Relaxed structures from a DFT study of MoOBr2 adsorbed on Mo/N-terminated β-Mo2N(001)

They can include metastable forms and reference structures, such as a clean host or a free molecule. Learned potentials proposed many of the starting structures, and made any amorphous part.

A slab (Br2Mo73N36O), relaxed in rev-vdW-DF2 with the first 72 atoms held:
112
Lattice="12.0037 0 0 -3.0009 9.0027 0 0 0 25" pbc="T T F"
Mo 1.511 1.5 6
Mo 7.512 1.5 6
Mo -1.49 4.501 6
Mo 4.511 4.501 6
Mo 1.51 7.502 6
Mo 7.512 7.502 6
N 0.01 0 6.094
N 6.012 0 6.094
N 3.011 3.001 6.094
N 9.013 3.001 6.094
N 0.01 6.002 6.094
N 6.012 6.002 6.094
Mo 4.511 1.5 6.188
Mo 10.513 1.5 6.188
Mo 1.511 4.501 6.188
Mo 7.512 4.501 6.188
Mo -1.49 7.502 6.188
Mo 4.511 7.502 6.188
Mo 3.011 0 7.997
Mo 9.013 0 7.997
Mo 0.01 3.001 7.997
Mo 6.012 3.001 7.997
Mo 3.011 6.002 7.997
Mo 9.013 6.002 7.997
N 1.511 1.5 8.091
N 7.512 1.5 8.091
N -1.49 4.501 8.091
N 4.511 4.501 8.091
N 1.51 7.502 8.091
N 7.512 7.502 8.091
Mo 0.01 0 8.185
Mo 6.012 0 8.185
Mo 3.011 3.001 8.185
Mo 9.013 3.001 8.185
Mo 0.01 6.002 8.185
Mo 6.012 6.002 8.185
Mo 4.511 1.5 9.993
Mo 10.513 1.5 9.993
Mo 1.511 4.501 9.993
Mo 7.512 4.501 9.993
Mo -1.49 7.502 9.993
Mo 4.511 7.502 9.993
N 3.011 0 10.088
N 9.013 0 10.088
N 0.01 3.001 10.088
N 6.012 3.001 10.088
N 3.011 6.002 10.088
N 9.013 6.002 10.088
Mo 1.511 1.5 10.182
Mo 7.512 1.5 10.182
Mo -1.49 4.501 10.182
Mo 4.511 4.501 10.182
Mo 1.51 7.502 10.182
Mo 7.512 7.502 10.182
Mo 0.01 0 11.99
Mo 6.012 0 11.99
Mo 3.011 3.001 11.99
Mo 9.013 3.001 11.99
Mo 0.01 6.002 11.99
Mo 6.012 6.002 11.99
N 4.511 1.5 12.084
N 10.513 1.5 12.084
N 1.511 4.501 12.084
N 7.512 4.501 12.084
N -1.49 7.502 12.084
N 4.511 7.502 12.084
Mo 3.011 0 12.178
Mo 9.013 0 12.178
Mo 0.01 3.001 12.178
Mo 6.012 3.001 12.178
Mo 3.011 6.002 12.178
Mo 9.013 6.002 12.178
N 3.015 8.999 14.031
N 0.012 0.001 14.054
Mo 1.52 1.508 14.15
Mo 7.486 1.501 14.145
N 3.004 3.01 14.067
N 9.013 2.996 14.058
N -0.002 6.016 14.054
N 6.028 5.985 14.051
Mo 1.508 7.536 14.147
Mo 4.526 1.49 14.241
Mo -1.504 4.511 14.158
Mo 4.509 4.483 14.152
Mo 7.519 7.498 14.16
Mo 10.513 1.496 14.262
Mo 1.518 4.515 14.253
Mo 7.551 4.527 14.254
Mo -1.524 7.475 14.253
Mo 4.519 7.475 14.255
Mo 9.022 0.002 15.969
Mo 0.008 3.016 15.981
Mo 0.007 5.952 16.045
Mo 2.999 5.992 15.971
Mo 6.011 6.026 16.041
Mo 9.009 6.01 15.977
Mo 8.982 9.001 16.048
Mo 3.017 0.034 16.103
Mo 5.954 0.04 16.13
Mo 3.095 2.926 16.084
Mo 5.99 2.982 16.1
Mo 9.059 3.016 16.052
N 7.575 1.494 16.246
N 1.449 1.539 16.257
N 4.491 4.549 16.268
N 1.494 7.451 16.255
N -1.505 4.519 16.357
N 7.516 7.492 16.354
Mo 4.7 1.307 18.122
O 5.962 0.041 18.177
Br 2.644 0.035 18.765
Br 5.994 3.351 18.767

A slab (Br2Mo73N36O), relaxed in rev-vdW-DF2 with the first 72 atoms held:
112
Lattice="12.0037 0 0 -3.0009 9.0027 0 0 0 25" pbc="T T F"
Mo 1.511 1.5 6
Mo 7.512 1.5 6
Mo -1.49 4.501 6
Mo 4.511 4.501 6
Mo 1.51 7.502 6
Mo 7.512 7.502 6
N 0.01 0 6.094
N 6.012 0 6.094
N 3.011 3.001 6.094
N 9.013 3.001 6.094
N 0.01 6.002 6.094
N 6.012 6.002 6.094
Mo 4.511 1.5 6.188
Mo 10.513 1.5 6.188
Mo 1.511 4.501 6.188
Mo 7.512 4.501 6.188
Mo -1.49 7.502 6.188
Mo 4.511 7.502 6.188
Mo 3.011 0 7.997
Mo 9.013 0 7.997
Mo 0.01 3.001 7.997
Mo 6.012 3.001 7.997
Mo 3.011 6.002 7.997
Mo 9.013 6.002 7.997
N 1.511 1.5 8.091
N 7.512 1.5 8.091
N -1.49 4.501 8.091
N 4.511 4.501 8.091
N 1.51 7.502 8.091
N 7.512 7.502 8.091
Mo 0.01 0 8.185
Mo 6.012 0 8.185
Mo 3.011 3.001 8.185
Mo 9.013 3.001 8.185
Mo 0.01 6.002 8.185
Mo 6.012 6.002 8.185
Mo 4.511 1.5 9.993
Mo 10.513 1.5 9.993
Mo 1.511 4.501 9.993
Mo 7.512 4.501 9.993
Mo -1.49 7.502 9.993
Mo 4.511 7.502 9.993
N 3.011 0 10.088
N 9.013 0 10.088
N 0.01 3.001 10.088
N 6.012 3.001 10.088
N 3.011 6.002 10.088
N 9.013 6.002 10.088
Mo 1.511 1.5 10.182
Mo 7.512 1.5 10.182
Mo -1.49 4.501 10.182
Mo 4.511 4.501 10.182
Mo 1.51 7.502 10.182
Mo 7.512 7.502 10.182
Mo 0.01 0 11.99
Mo 6.012 0 11.99
Mo 3.011 3.001 11.99
Mo 9.013 3.001 11.99
Mo 0.01 6.002 11.99
Mo 6.012 6.002 11.99
N 4.511 1.5 12.084
N 10.513 1.5 12.084
N 1.511 4.501 12.084
N 7.512 4.501 12.084
N -1.49 7.502 12.084
N 4.511 7.502 12.084
Mo 3.011 0 12.178
Mo 9.013 0 12.178
Mo 0.01 3.001 12.178
Mo 6.012 3.001 12.178
Mo 3.011 6.002 12.178
Mo 9.013 6.002 12.178
N 9.015 2.999 14.032
N 6.007 6.015 14.042
N 5.995 0.013 14.057
N 3.017 3.007 14.06
Mo -1.483 4.485 14.066
N 0.009 5.997 14.055
Mo 7.508 7.503 14.101
N -2.982 8.998 14.053
Mo 1.528 1.48 14.166
Mo 7.51 1.544 14.157
Mo 4.545 4.502 14.163
Mo 7.493 4.472 14.241
Mo 1.472 7.515 14.171
Mo 4.502 7.527 14.248
Mo -1.432 7.561 14.211
Mo 4.5 1.501 14.25
Mo 10.529 1.478 14.255
Mo 1.484 4.5 14.269
Mo -0.002 3.012 15.968
Mo 2.982 3.039 16.049
Mo 2.996 6.006 15.967
Mo -0.024 8.977 16.005
Mo 3.047 8.998 16.042
Mo 6.014 8.988 15.967
Mo 8.953 2.973 16.144
Mo 6.103 3.118 16.088
Mo 8.892 5.872 16.105
Mo 6 5.956 16.104
Mo -0.011 6.115 16.083
Mo -2.894 8.986 16.072
N -1.447 4.498 16.164
N 7.51 7.564 16.2
N 1.528 1.541 16.314
N 7.49 1.463 16.305
N 4.453 4.504 16.296
N 1.558 7.533 16.321
Mo 7.683 4.591 17.936
O 8.868 3.223 18.146
Br -1.231 7.721 18.106
Br 5.918 6.213 18.784

A slab (Br2Mo73N36O), relaxed in rev-vdW-DF2 with the first 72 atoms held:
112
Lattice="12.0037 0 0 -3.0009 9.0027 0 0 0 25" pbc="T T F"
Mo 1.511 1.5 6
Mo 7.512 1.5 6
Mo -1.49 4.501 6
Mo 4.511 4.501 6
Mo 1.51 7.502 6
Mo 7.512 7.502 6
N 0.01 0 6.094
N 6.012 0 6.094
N 3.011 3.001 6.094
N 9.013 3.001 6.094
N 0.01 6.002 6.094
N 6.012 6.002 6.094
Mo 4.511 1.5 6.188
Mo 10.513 1.5 6.188
Mo 1.511 4.501 6.188
Mo 7.512 4.501 6.188
Mo -1.49 7.502 6.188
Mo 4.511 7.502 6.188
Mo 3.011 0 7.997
Mo 9.013 0 7.997
Mo 0.01 3.001 7.997
Mo 6.012 3.001 7.997
Mo 3.011 6.002 7.997
Mo 9.013 6.002 7.997
N 1.511 1.5 8.091
N 7.512 1.5 8.091
N -1.49 4.501 8.091
N 4.511 4.501 8.091
N 1.51 7.502 8.091
N 7.512 7.502 8.091
Mo 0.01 0 8.185
Mo 6.012 0 8.185
Mo 3.011 3.001 8.185
Mo 9.013 3.001 8.185
Mo 0.01 6.002 8.185
Mo 6.012 6.002 8.185
Mo 4.511 1.5 9.993
Mo 10.513 1.5 9.993
Mo 1.511 4.501 9.993
Mo 7.512 4.501 9.993
Mo -1.49 7.502 9.993
Mo 4.511 7.502 9.993
N 3.011 0 10.088
N 9.013 0 10.088
N 0.01 3.001 10.088
N 6.012 3.001 10.088
N 3.011 6.002 10.088
N 9.013 6.002 10.088
Mo 1.511 1.5 10.182
Mo 7.512 1.5 10.182
Mo -1.49 4.501 10.182
Mo 4.511 4.501 10.182
Mo 1.51 7.502 10.182
Mo 7.512 7.502 10.182
Mo 0.01 0 11.99
Mo 6.012 0 11.99
Mo 3.011 3.001 11.99
Mo 9.013 3.001 11.99
Mo 0.01 6.002 11.99
Mo 6.012 6.002 11.99
N 4.511 1.5 12.084
N 10.513 1.5 12.084
N 1.511 4.501 12.084
N 7.512 4.501 12.084
N -1.49 7.502 12.084
N 4.511 7.502 12.084
Mo 3.011 0 12.178
Mo 9.013 0 12.178
Mo 0.01 3.001 12.178
Mo 6.012 3.001 12.178
Mo 3.011 6.002 12.178
Mo 9.013 6.002 12.178
N -0.005 6.018 14.048
N 0.01 0.001 14.052
Mo 1.514 1.526 14.133
Mo 7.497 1.497 14.129
N 3.005 3.008 14.053
N 9.018 3 14.054
Mo 4.513 4.476 14.128
N 6.027 5.993 14.052
Mo 1.533 7.51 14.141
N 3.018 8.997 14.054
Mo 4.542 1.53 14.234
Mo 10.497 4.508 14.159
Mo -1.543 7.46 14.242
Mo 7.518 7.496 14.165
Mo 10.515 1.498 14.266
Mo 1.504 4.527 14.251
Mo 7.539 4.518 14.251
Mo 4.513 7.477 14.255
Mo 3.023 0.022 16.039
Mo 5.949 2.924 16.038
Mo -0.007 3.005 15.97
Mo 0.003 5.976 16.036
Mo 3.018 5.996 15.967
Mo 6.029 6.022 16.045
Mo 9.009 6.003 15.982
Mo 6.017 8.999 15.97
Mo 8.984 8.993 16.046
Mo 5.983 0.051 16.13
Mo 3.07 2.982 16.127
Mo 9.036 3.019 16.051
N 1.439 1.532 16.238
N 7.569 1.509 16.232
N 4.545 4.538 16.238
N 1.527 7.44 16.25
N -1.502 4.521 16.35
N 7.52 7.496 16.355
O 3.037 0.038 18.071
Mo 4.305 1.297 18.057
Br 6.371 0.046 18.796
Br 3.064 3.369 18.795

A slab (Br2Mo73N36O), relaxed in rev-vdW-DF2 with the first 72 atoms held:
112
Lattice="12.0037 0 0 -3.0009 9.0027 0 0 0 25" pbc="T T F"
Mo 1.511 1.5 6
Mo 7.512 1.5 6
Mo -1.49 4.501 6
Mo 4.511 4.501 6
Mo 1.51 7.502 6
Mo 7.512 7.502 6
N 0.01 0 6.094
N 6.012 0 6.094
N 3.011 3.001 6.094
N 9.013 3.001 6.094
N 0.01 6.002 6.094
N 6.012 6.002 6.094
Mo 4.511 1.5 6.188
Mo 10.513 1.5 6.188
Mo 1.511 4.501 6.188
Mo 7.512 4.501 6.188
Mo -1.49 7.502 6.188
Mo 4.511 7.502 6.188
Mo 3.011 0 7.997
Mo 9.013 0 7.997
Mo 0.01 3.001 7.997
Mo 6.012 3.001 7.997
Mo 3.011 6.002 7.997
Mo 9.013 6.002 7.997
N 1.511 1.5 8.091
N 7.512 1.5 8.091
N -1.49 4.501 8.091
N 4.511 4.501 8.091
N 1.51 7.502 8.091
N 7.512 7.502 8.091
Mo 0.01 0 8.185
Mo 6.012 0 8.185
Mo 3.011 3.001 8.185
Mo 9.013 3.001 8.185
Mo 0.01 6.002 8.185
Mo 6.012 6.002 8.185
Mo 4.511 1.5 9.993
Mo 10.513 1.5 9.993
Mo 1.511 4.501 9.993
Mo 7.512 4.501 9.993
Mo -1.49 7.502 9.993
Mo 4.511 7.502 9.993
N 3.011 0 10.088
N 9.013 0 10.088
N 0.01 3.001 10.088
N 6.012 3.001 10.088
N 3.011 6.002 10.088
N 9.013 6.002 10.088
Mo 1.511 1.5 10.182
Mo 7.512 1.5 10.182
Mo -1.49 4.501 10.182
Mo 4.511 4.501 10.182
Mo 1.51 7.502 10.182
Mo 7.512 7.502 10.182
Mo 0.01 0 11.99
Mo 6.012 0 11.99
Mo 3.011 3.001 11.99
Mo 9.013 3.001 11.99
Mo 0.01 6.002 11.99
Mo 6.012 6.002 11.99
N 4.511 1.5 12.084
N 10.513 1.5 12.084
N 1.511 4.501 12.084
N 7.512 4.501 12.084
N -1.49 7.502 12.084
N 4.511 7.502 12.084
Mo 3.011 0 12.178
Mo 9.013 0 12.178
Mo 0.01 3.001 12.178
Mo 6.012 3.001 12.178
Mo 3.011 6.002 12.178
Mo 9.013 6.002 12.178
Mo 1.44 1.573 13.955
N 3.007 3.003 14.049
N 9.021 3.009 14.044
N -2.989 8.997 14.032
Mo 7.51 1.508 14.079
N 0.016 6.001 14.052
N 6.029 5.976 14.075
Mo 1.538 7.477 14.134
N 3.026 8.978 14.068
Mo 10.522 1.514 14.249
Mo 4.576 1.558 14.223
Mo 4.538 4.432 14.216
Mo -1.469 4.526 14.188
Mo -1.565 7.413 14.227
Mo 7.548 7.468 14.169
Mo 1.524 4.515 14.303
Mo 7.559 4.526 14.251
Mo 4.507 7.463 14.253
Mo 2.922 0.076 15.879
Mo 6.034 8.952 15.949
Mo -0.003 2.99 15.967
Mo 9.062 3.006 16.038
Mo 3.088 5.978 15.997
Mo 9.006 5.976 16
Mo 8.933 8.981 16.025
Mo 5.992 0.091 16.144
N 1.434 1.514 16.072
Mo 5.991 2.865 16.087
Mo 3.042 2.999 16.126
Mo -0.029 6.046 16.134
Mo 5.998 5.981 16.064
N 7.667 1.469 16.181
N -1.492 4.509 16.348
N 1.651 7.381 16.286
N 4.572 4.447 16.383
N 7.514 7.448 16.362
O 5.512 1.386 17.577
Mo 4.039 0.004 17.818
Br 2.914 2.262 18.744
Br -0.156 6.78 18.758

A slab (Br2Mo73N36O), relaxed in rev-vdW-DF2 with the first 72 atoms held:
112
Lattice="12.0037 0 0 -3.0009 9.0027 0 0 0 25" pbc="T T F"
Mo 1.511 1.5 6
Mo 7.512 1.5 6
Mo -1.49 4.501 6
Mo 4.511 4.501 6
Mo 1.51 7.502 6
Mo 7.512 7.502 6
N 0.01 0 6.094
N 6.012 0 6.094
N 3.011 3.001 6.094
N 9.013 3.001 6.094
N 0.01 6.002 6.094
N 6.012 6.002 6.094
Mo 4.511 1.5 6.188
Mo 10.513 1.5 6.188
Mo 1.511 4.501 6.188
Mo 7.512 4.501 6.188
Mo -1.49 7.502 6.188
Mo 4.511 7.502 6.188
Mo 3.011 0 7.997
Mo 9.013 0 7.997
Mo 0.01 3.001 7.997
Mo 6.012 3.001 7.997
Mo 3.011 6.002 7.997
Mo 9.013 6.002 7.997
N 1.511 1.5 8.091
N 7.512 1.5 8.091
N -1.49 4.501 8.091
N 4.511 4.501 8.091
N 1.51 7.502 8.091
N 7.512 7.502 8.091
Mo 0.01 0 8.185
Mo 6.012 0 8.185
Mo 3.011 3.001 8.185
Mo 9.013 3.001 8.185
Mo 0.01 6.002 8.185
Mo 6.012 6.002 8.185
Mo 4.511 1.5 9.993
Mo 10.513 1.5 9.993
Mo 1.511 4.501 9.993
Mo 7.512 4.501 9.993
Mo -1.49 7.502 9.993
Mo 4.511 7.502 9.993
N 3.011 0 10.088
N 9.013 0 10.088
N 0.01 3.001 10.088
N 6.012 3.001 10.088
N 3.011 6.002 10.088
N 9.013 6.002 10.088
Mo 1.511 1.5 10.182
Mo 7.512 1.5 10.182
Mo -1.49 4.501 10.182
Mo 4.511 4.501 10.182
Mo 1.51 7.502 10.182
Mo 7.512 7.502 10.182
Mo 0.01 0 11.99
Mo 6.012 0 11.99
Mo 3.011 3.001 11.99
Mo 9.013 3.001 11.99
Mo 0.01 6.002 11.99
Mo 6.012 6.002 11.99
N 4.511 1.5 12.084
N 10.513 1.5 12.084
N 1.511 4.501 12.084
N 7.512 4.501 12.084
N -1.49 7.502 12.084
N 4.511 7.502 12.084
Mo 3.011 0 12.178
Mo 9.013 0 12.178
Mo 0.01 3.001 12.178
Mo 6.012 3.001 12.178
Mo 3.011 6.002 12.178
Mo 9.013 6.002 12.178
N 3.016 2.989 14.042
N 0.008 6.004 14.031
N 0.002 0.006 14.053
Mo 1.516 1.501 14.102
N 9.014 3.006 14.055
Mo -1.497 4.517 14.066
N 6.006 5.998 14.06
N 3.029 8.991 14.056
Mo 10.455 1.442 14.211
Mo 4.519 1.475 14.248
Mo 7.551 1.488 14.172
Mo 1.529 4.53 14.24
Mo 4.477 4.502 14.163
Mo 1.512 7.46 14.156
Mo 7.495 7.524 14.166
Mo 7.538 4.504 14.268
Mo -1.506 7.525 14.254
Mo 4.523 7.502 14.25
Mo 3.01 0.015 15.968
Mo 5.976 0.004 16.041
Mo 9.047 0.027 16.005
Mo 6.027 2.998 15.967
Mo 6.041 5.963 16.049
Mo 9.024 5.992 15.967
Mo 11.917 0.016 16.071
Mo 9.033 2.89 16.083
Mo 3.023 3.047 16.104
Mo 0.132 3.13 16.105
Mo 2.918 5.885 16.089
Mo 0.068 6.028 16.143
N 1.513 1.439 16.201
N 10.47 4.506 16.165
N 7.464 1.47 16.32
N 4.568 4.498 16.295
N 1.532 7.539 16.304
N 7.494 7.462 16.313
Mo 1.341 4.414 17.936
Br 10.257 1.287 18.103
O 0.155 5.781 18.146
Br 3.105 2.793 18.785
